Relaxed structures from a DFT study of gaseous AlS; name: aluminium monosulfide

They can include metastable forms and fragments. An ion may have rearranged or come apart. Learned potentials proposed many of the starting structures.

The neutral form of AlS (1 Al and 1 S atoms, doublet), relaxed in ωB97X-D3(BJ):
2
pbc="F F F"
Al 0.434 -0.485 -0.774
S -0.434 0.485 0.774

The cation of AlS (1 Al and 1 S atoms, charge +1, triplet), relaxed in ωB97X-D3(BJ):
2
pbc="F F F"
Al 0.488 -0.487 -0.833
S -0.488 0.487 0.833

The anion of AlS (1 Al and 1 S atoms, charge -1, singlet), relaxed in ωB97X-D3(BJ):
2
pbc="F F F"
Al 0.485 -0.48 -0.786
S -0.485 0.48 0.786
